Relaxed point defects in U6Co (I4/mcm)

Each is one defect in a periodic cell, named by the atoms that it adds and removes. Nearby atoms may have rearranged, and its site needn't be the most stable one. Unless it was free, the lattice is the bulk crystal's, which may come from another functional.

One interstitial H atom (Co2HU12, net moment 0.4 μB), relaxed in r2SCAN with the lattice free:
15
Lattice="-0.0031 0.0079 -5.2188 5.1202 -5.0411 -7.8166 -5.1917 -5.1008 -7.8231" pbc="T T T"
Co -0.089 -10.109 -19.62
H -0.868 -7.905 -16.233
U 1.164 -7.986 -15.608
U -1.182 -8.031 -13.121
U -2.943 -6.135 -13.031
U 0.99 -5.939 -13.034
U 2.942 -6.215 -10.418
U -1.036 -5.889 -10.418
U -2.924 -4.049 -10.407
U 0.836 -4.04 -10.42
Co 5.097 -5.038 -9.211
U -1.039 -4.255 -7.807
U 2.79 -4.093 -7.798
U 1.108 -2.114 -7.81
U -1.051 -2.218 -5.199
